Relaxed structures: Pnma NiSi(111) on C2/m Ga4GeO8(001)

1 cell of NiSi(111) on 2 of Ga4GeO8(001), with [1-10] along [010]; the film is strained by +0.6% and −4.1% in the plane and +1.2% along its normal. The learned potential PET-MAD placed the film on the substrate, for up to three pairs of terminations. DFT then relaxed up to 6 Å on each side of the interface, with the rest of the substrate held and the rest of the film rigid, and the same atoms of each slab alone.

The interface (24 Ga, 6 Ge, 20 Ni, 48 O and 20 Si atoms), relaxed in r2SCAN+rVV10:
118
Lattice="-6.0142 0 0 1.5036 -6.0915 0 0 0 50.4" pbc="T T F"
O -3.004 -4.791 7.613
O 0.003 -4.791 7.613
O -3.006 -1.388 8.318
O 0.001 -1.388 8.318
Ga -4.51 -0.248 8.526
Ga -1.502 -0.248 8.526
Ga -3.006 -3.309 8.638
Ga 0.001 -3.309 8.638
O -4.51 -3.444 9.699
O -1.503 -3.444 9.699
O -3.008 -5.704 10.371
O -0.001 -5.704 10.371
Ge -4.511 -4.696 11.119
Ge -1.504 -4.696 11.119
O -3.007 -3.654 11.728
O 0 -3.654 11.728
O -4.511 -5.506 12.78
O -1.504 -5.506 12.78
Ga -3.007 -2.742 13.287
Ga 0 -2.742 13.287
O -4.511 -1.728 13.465
O -1.504 -1.728 13.465
Ga -3.007 -5.924 13.897
Ga 0 -5.924 13.897
O -3.007 -4.006 14.672
O 0 -4.006 14.672
O -3.007 -0.048 15.255
O 0 -0.048 15.255
Ga -4.511 -4.221 16.029
Ga -1.504 -4.221 16.029
O -4.511 -2.326 16.462
O -1.504 -2.326 16.462
Ga -3.007 -1.312 16.64
Ga 0 -1.312 16.64
O -3.007 -4.64 17.147
O 0 -4.64 17.147
O -3.007 -0.442 18.266
O 0 -0.442 18.266
Ge -3.007 -5.412 18.807
Ge 0 -5.412 18.807
O -4.511 -4.292 19.348
O -1.504 -4.292 19.348
O -4.511 -0.093 20.468
O -1.504 -0.093 20.468
Ga -4.511 -3.421 20.974
Ga -1.504 -3.421 20.974
O -3.007 -2.407 21.153
O 0 -2.407 21.153
Ga -3.007 -0.512 21.585
Ga 0 -0.512 21.585
O -4.511 -4.685 22.359
O -1.504 -4.685 22.359
O -4.511 -0.727 22.943
O -1.504 -0.727 22.943
Ga -3.007 -4.9 23.717
Ga 0 -4.9 23.717
O -3.007 -3.005 24.149
O 0 -3.005 24.149
Ga -4.511 -1.991 24.328
Ga -1.504 -1.991 24.328
O -4.504 -5.339 24.809
O -1.508 -5.343 24.816
O -4.51 -1.124 25.96
O -1.519 -1.133 25.96
Ge -1.508 -6.09 26.498
Ge 1.496 -6.078 26.473
O -0.008 -4.936 26.938
O -3.006 -4.966 27.001
O -0.038 -0.745 28.13
O -2.995 -0.702 28.226
Ga 0.035 -3.835 28.394
Ga -2.971 -3.998 28.582
O -4.43 -2.923 28.597
O -1.497 -2.948 28.741
Ga -4.574 -1.079 29.254
Ga -1.501 -1.015 29.334
O 0.231 -5.064 29.758
O -2.885 -5.294 29.893
Si -0.039 -4.819 31.372
Si 0.094 -1.447 31.466
Si -2.527 -5.212 31.555
Ni -1.501 -3.105 31.614
Si -3.602 -2.506 31.768
Ni -2.221 -0.773 31.896
Ni -4.46 -5.658 32.76
Ni 0.646 -3.22 32.928
Si -1.586 -3.524 33.781
Ni -3.191 -1.987 34.034
Si -1.681 -0.306 34.105
Si -5.374 -1.266 34.169
Ni -2.352 -5.652 34.325
Si -4.006 -4.149 34.493
Ni -0.201 -4.436 35.275
Ni -1.036 -2.03 35.554
Si -3.273 -2.37 36.256
Ni -4.879 -0.833 36.486
Si -1.898 -5.214 36.608
Si -1.054 -0.095 36.711
Ni -4.087 -4.475 36.833
Si 0.302 -2.954 37.07
Ni -1.903 -3.258 37.759
Ni -2.759 -0.847 38.022
Si -4.944 -1.182 38.78
Ni 0.952 -5.724 38.978
Si -1.226 -4.972 39.166
Si -3.576 -4.018 39.156
Ni 0.253 -3.278 39.349
Si -1.411 -1.772 39.517
Ni -3.604 -2.096 40.36
Ni -2.867 -5.765 40.466
Si -0.613 -0.059 41.232
Ni -0.747 -4.61 41.394
Si -5.24 -3.018 41.746
Ni -1.338 -2.178 41.706
Si -2.852 -3.843 41.785
Si -2.921 -0.574 42.104
Ni -5.053 -0.982 42.481
Ni -4.518 -4.782 42.837

The strained slab of Pnma NiSi(111) alone (20 Ni and 20 Si atoms), relaxed in r2SCAN+rVV10:
40
Lattice="-6.0142 0 0 1.5036 -6.0915 0 0 0 25.6" pbc="T T F"
Si -0.099 -4.623 7.01
Si -0.006 -1.482 7.232
Ni -1.637 -3.049 7.311
Si -3.724 -2.215 7.308
Si -2.438 -5.224 7.638
Ni -2.178 -0.622 7.567
Ni -4.55 -5.585 8.408
Ni 0.6 -3.175 8.739
Si -1.613 -3.51 9.47
Ni -3.232 -1.956 9.689
Si -1.754 -0.227 9.782
Si -5.431 -1.212 9.852
Ni -2.443 -5.617 10.043
Si -4.063 -4.093 10.223
Ni -0.251 -4.388 11.017
Ni -1.09 -1.976 11.227
Si -3.318 -2.303 11.939
Ni -4.934 -0.777 12.19
Si -1.953 -5.158 12.312
Si -1.11 -0.038 12.415
Ni -4.142 -4.418 12.537
Si 0.247 -2.898 12.775
Ni -1.959 -3.202 13.464
Ni -2.814 -0.79 13.726
Si -4.999 -1.125 14.485
Ni 0.897 -5.668 14.683
Si -1.282 -4.915 14.87
Si -3.631 -3.961 14.861
Ni 0.198 -3.222 15.053
Si -1.466 -1.716 15.222
Ni -3.659 -2.04 16.065
Ni -2.922 -5.709 16.171
Si -0.668 -0.003 16.936
Ni -0.802 -4.554 17.098
Ni -1.393 -2.122 17.41
Si -2.907 -3.787 17.489
Si 0.719 -2.962 17.45
Si -2.976 -0.518 17.809
Ni -5.109 -0.926 18.186
Ni -4.574 -4.725 18.541

The interface (24 Ga, 6 Ge, 20 Ni, 48 O and 20 Si atoms), relaxed in r2SCAN+rVV10:
118
Lattice="-6.0142 0 0 1.5036 -6.0915 0 0 0 50.4" pbc="T T F"
O -3.004 -4.791 7.649
O 0.003 -4.791 7.649
O -3.006 -1.388 8.354
O 0.001 -1.388 8.354
Ga -4.51 -0.248 8.562
Ga -1.502 -0.248 8.562
Ga -3.006 -3.309 8.674
Ga 0.001 -3.309 8.674
O -4.51 -3.444 9.735
O -1.503 -3.444 9.735
O -3.008 -5.704 10.407
O -0.001 -5.704 10.407
Ge -4.511 -4.696 11.155
Ge -1.504 -4.696 11.155
O -3.007 -3.654 11.764
O 0 -3.654 11.764
O -4.511 -5.506 12.816
O -1.504 -5.506 12.816
Ga -3.007 -2.742 13.323
Ga 0 -2.742 13.323
O -4.511 -1.728 13.501
O -1.504 -1.728 13.501
Ga -3.007 -5.924 13.933
Ga 0 -5.924 13.933
O -3.007 -4.006 14.708
O 0 -4.006 14.708
O -3.007 -0.048 15.291
O 0 -0.048 15.291
Ga -4.511 -4.221 16.065
Ga -1.504 -4.221 16.065
O -4.511 -2.326 16.498
O -1.504 -2.326 16.498
Ga -3.007 -1.312 16.676
Ga 0 -1.312 16.676
O -3.007 -4.64 17.183
O 0 -4.64 17.183
O -3.007 -0.442 18.302
O 0 -0.442 18.302
Ge -3.007 -5.412 18.843
Ge 0 -5.412 18.843
O -4.511 -4.292 19.384
O -1.504 -4.292 19.384
O -4.511 -0.093 20.504
O -1.504 -0.093 20.504
Ga -4.511 -3.421 21.01
Ga -1.504 -3.421 21.01
O -3.007 -2.407 21.189
O 0 -2.407 21.189
Ga -3.007 -0.512 21.621
Ga 0 -0.512 21.621
O -4.511 -4.685 22.395
O -1.504 -4.685 22.395
O -4.511 -0.727 22.979
O -1.504 -0.727 22.979
Ga -3.007 -4.9 23.753
Ga 0 -4.9 23.753
O -3.007 -3.005 24.185
O 0 -3.005 24.185
Ga -4.511 -1.991 24.364
Ga -1.504 -1.991 24.364
O -1.507 -5.34 24.847
O -4.505 -5.342 24.85
O -4.518 -1.131 25.997
O -1.489 -1.136 26.005
Ge -4.498 -6.087 26.533
Ge -1.505 -6.081 26.508
O -3.014 -4.969 27.046
O 0.016 -4.974 26.985
O -3.021 -0.702 28.182
O 0.041 -0.709 28.289
Ga -0.013 -3.887 28.461
Ga -3.007 -4.005 28.628
O -4.495 -2.97 28.641
O -1.538 -2.941 28.596
Ga -4.426 -1.121 29.344
Ga -1.518 -1.077 29.26
O -0.161 -5.134 29.784
O -3.056 -5.178 30.06
Si -0.483 -5.353 31.395
Ni -2.371 -1.465 31.405
Si -4.511 -2.081 31.738
Si -2.997 -5.016 31.754
Ni -0.157 -0.529 32.108
Si -0.823 -2.802 32.311
Ni 0.966 -4.141 32.466
Ni -2.929 -3.096 33.165
Ni -3.787 -0.605 33.34
Si 0.091 -0.964 34.232
Ni -0.039 -5.541 34.439
Si -2.219 -4.81 34.561
Si -4.55 -3.821 34.629
Ni -0.737 -3.111 34.672
Si -2.391 -1.558 34.878
Ni -4.576 -1.862 35.753
Ni -3.904 -5.555 35.979
Si -0.118 -5.876 36.67
Ni -1.74 -4.356 36.909
Si -0.263 -2.646 37.031
Si -3.93 -3.618 37.134
Ni -2.451 -1.907 37.256
Si -4.077 -0.386 37.494
Ni -0.265 -0.686 38.183
Ni 0.385 -4.37 38.441
Si -1.811 -4.701 39.195
Ni -3.428 -3.153 39.398
Si 0.41 -2.404 39.582
Si -1.944 -1.462 39.559
Ni -4.131 -0.709 39.789
Si -4.26 -5.259 39.95
Ni -0.427 -5.614 40.704
Ni -1.223 -3.204 40.9
Si -3.411 -3.51 41.738
Ni -5.139 -2.096 41.839
Ni -4.102 -5.742 42.106
Si -1.228 -1.246 42.122
Si -3.511 -0.681 42.267
Si 0.293 -4.184 42.465
Ni -1.85 -4.665 42.772

The strained slab of Pnma NiSi(111) alone (20 Ni and 20 Si atoms), relaxed in r2SCAN+rVV10:
40
Lattice="-6.0142 0 0 1.5036 -6.0915 0 0 0 25.6" pbc="T T F"
Ni -2.273 -1.601 7.053
Si -4.416 -2.098 7.341
Si -0.576 -5.607 7.649
Si -2.886 -5.02 7.712
Ni 0.008 -0.528 7.764
Ni -4.982 -4.167 8.027
Si -0.696 -2.743 8.102
Ni -2.884 -3.064 8.937
Ni -3.705 -0.653 9.139
Si 0.126 -0.984 9.92
Ni -0.006 -5.542 10.098
Si -2.194 -4.803 10.304
Si -4.55 -3.831 10.266
Ni -0.722 -3.097 10.468
Si -2.338 -1.555 10.669
Ni -4.536 -1.882 11.446
Ni -3.874 -5.562 11.682
Si -0.078 -5.878 12.389
Ni -1.701 -4.359 12.627
Si -0.223 -2.648 12.749
Si -3.89 -3.62 12.852
Ni -2.412 -1.909 12.975
Si -4.037 -0.389 13.212
Ni -0.226 -0.688 13.902
Ni 0.424 -4.372 14.16
Si -1.772 -4.703 14.913
Ni -3.389 -3.155 15.117
Si 0.449 -2.406 15.301
Si -1.905 -1.464 15.277
Ni -4.092 -0.711 15.508
Si -4.221 -5.261 15.668
Ni -0.387 -5.616 16.422
Ni -1.184 -3.206 16.619
Si -3.371 -3.512 17.457
Ni -5.099 -2.098 17.557
Ni -4.062 -5.745 17.825
Si -1.189 -1.249 17.84
Si -3.472 -0.683 17.985
Si 0.332 -4.186 18.184
Ni -1.811 -4.667 18.49

The interface (24 Ga, 6 Ge, 20 Ni, 48 O and 20 Si atoms), relaxed in r2SCAN+rVV10:
118
Lattice="-6.0142 0 0 1.5036 -6.0915 0 0 0 48" pbc="T T F"
O -3.004 -4.791 6.657
O 0.003 -4.791 6.657
O -3.006 -1.388 7.362
O 0.001 -1.388 7.362
Ga -4.51 -0.248 7.569
Ga -1.502 -0.248 7.569
Ga -3.006 -3.309 7.682
Ga 0.001 -3.309 7.682
O -4.51 -3.444 8.743
O -1.503 -3.444 8.743
O -3.008 -5.704 9.415
O -0.001 -5.704 9.415
Ge -4.511 -4.696 10.163
Ge -1.504 -4.696 10.163
O -3.007 -3.654 10.772
O 0 -3.654 10.772
O -4.511 -5.506 11.824
O -1.504 -5.506 11.824
Ga -3.007 -2.742 12.331
Ga 0 -2.742 12.331
O -4.511 -1.728 12.509
O -1.504 -1.728 12.509
Ga -3.007 -5.924 12.941
Ga 0 -5.924 12.941
O -3.007 -4.006 13.716
O 0 -4.006 13.716
O -3.007 -0.048 14.299
O 0 -0.048 14.299
Ga -4.511 -4.221 15.073
Ga -1.504 -4.221 15.073
O -4.511 -2.326 15.506
O -1.504 -2.326 15.506
Ga -3.007 -1.312 15.684
Ga 0 -1.312 15.684
O -3.007 -4.64 16.191
O 0 -4.64 16.191
O -3.007 -0.442 17.31
O 0 -0.442 17.31
Ge -3.007 -5.412 17.851
Ge 0 -5.412 17.851
O -4.511 -4.292 18.392
O -1.504 -4.292 18.392
O -4.511 -0.093 19.512
O -1.504 -0.093 19.512
Ga -4.511 -3.421 20.018
Ga -1.504 -3.421 20.018
O -3.007 -2.407 20.197
O 0 -2.407 20.197
Ga -3.007 -0.512 20.629
Ga 0 -0.512 20.629
O -4.511 -4.685 21.403
O -1.504 -4.685 21.403
O -4.511 -0.727 21.987
O -1.504 -0.727 21.987
Ga -3.007 -4.9 22.761
Ga 0 -4.9 22.761
O -3.007 -3.005 23.193
O 0 -3.005 23.193
Ga -4.511 -1.991 23.372
Ga -1.504 -1.991 23.372
O -1.495 -5.368 23.845
O -4.5 -5.332 23.857
O -1.483 -1.152 25.017
O -4.488 -1.131 25.011
Ge -4.484 -6.073 25.508
Ge -2.973 -0.012 25.534
O -2.921 -4.971 26.024
O -0.003 -4.984 25.992
O 0.072 -0.591 27.218
O -2.962 -0.697 27.322
O -4.486 -3.023 27.376
Ga -2.918 -3.911 27.513
Ga 0.026 -4.042 27.572
O -1.41 -2.914 27.653
Ga -4.499 -1.286 28.194
Ga -1.372 -1.033 28.387
O 0.018 -5.256 28.952
O -3.012 -4.687 29.202
Ni 0.274 -2.16 29.999
Ni -4.807 -4.622 30.296
Si -2.504 -4.27 30.726
Si -3.928 -1.383 30.912
Ni -0.93 -5.817 31.201
Ni -1.852 -2.169 31.296
Si -0.313 -0.515 31.305
Si -0.202 -3.664 31.66
Ni -3.956 -3.313 32.225
Ni -3.12 -5.758 32.48
Si -0.899 -5.436 33.372
Ni -0.795 -0.888 33.547
Si -2.27 -2.604 33.611
Si -4.602 -1.609 33.707
Ni -0.062 -3.311 33.917
Si -4.431 -4.83 34.067
Ni -2.261 -4.537 34.855
Ni -2.918 -0.876 35.093
Si -0.689 -0.552 35.809
Ni -5.08 -2.072 36.048
Si -0.543 -3.783 36.17
Si -2.891 -2.811 36.273
Ni -4.369 -4.522 36.395
Si -2.744 -6.042 36.632
Ni -0.534 -5.734 37.346
Ni -1.192 -2.054 37.565
Si -5.007 -1.752 38.341
Ni -3.389 -3.285 38.506
Si 1.142 -4.956 38.711
Si -1.2 -3.993 38.777
Ni -2.673 -5.717 38.911
Si -2.571 -1.191 39.09
Ni -0.356 -0.83 39.818
Ni 0.489 -3.239 40.147
Si -3.402 -2.921 40.886
Ni -1.64 -4.376 41.027
Si -3.227 -5.928 41.283
Si 0.513 -5.222 41.323
Ni -2.638 -0.722 41.266
Si -1.066 -2.27 41.524

The strained slab of Pnma NiSi(111) alone (20 Ni and 20 Si atoms), relaxed in r2SCAN+rVV10:
40
Lattice="-6.0142 0 0 1.5036 -6.0915 0 0 0 25.6" pbc="T T F"
Ni -5.378 -2.472 7.049
Ni -4.391 -4.758 7.407
Si -2.245 -4.339 7.723
Si -3.691 -1.532 8.06
Si -0.089 -0.704 8.118
Ni -0.693 -5.952 8.186
Ni -1.6 -2.302 8.482
Si 0.041 -3.845 8.65
Ni -3.712 -3.458 9.385
Ni -2.935 -5.887 9.504
Si -0.746 -5.57 10.366
Ni -0.577 -0.972 10.534
Si -2.05 -2.689 10.699
Si -4.404 -1.714 10.72
Ni 0.135 -3.425 10.916
Si -4.258 -4.971 11.098
Ni -2.075 -4.644 11.878
Ni -2.734 -0.968 12.124
Si -0.515 -0.648 12.826
Ni -4.906 -2.168 13.065
Si -0.369 -3.878 13.187
Si -2.717 -2.906 13.29
Ni -4.195 -4.617 13.412
Si -4.073 -0.047 13.649
Ni -0.36 -5.83 14.363
Ni -1.018 -2.149 14.582
Si -4.833 -1.848 15.358
Ni -3.215 -3.381 15.523
Si -4.698 -5.052 15.728
Si -1.026 -4.088 15.794
Ni -2.499 -5.813 15.928
Si -2.397 -1.286 16.107
Ni -0.182 -0.925 16.835
Ni 0.663 -3.334 17.164
Si -3.228 -3.017 17.903
Ni -1.466 -4.472 18.044
Si -3.053 -6.024 18.3
Si 0.687 -5.317 18.34
Ni -2.463 -0.818 18.283
Si -0.892 -2.365 18.541
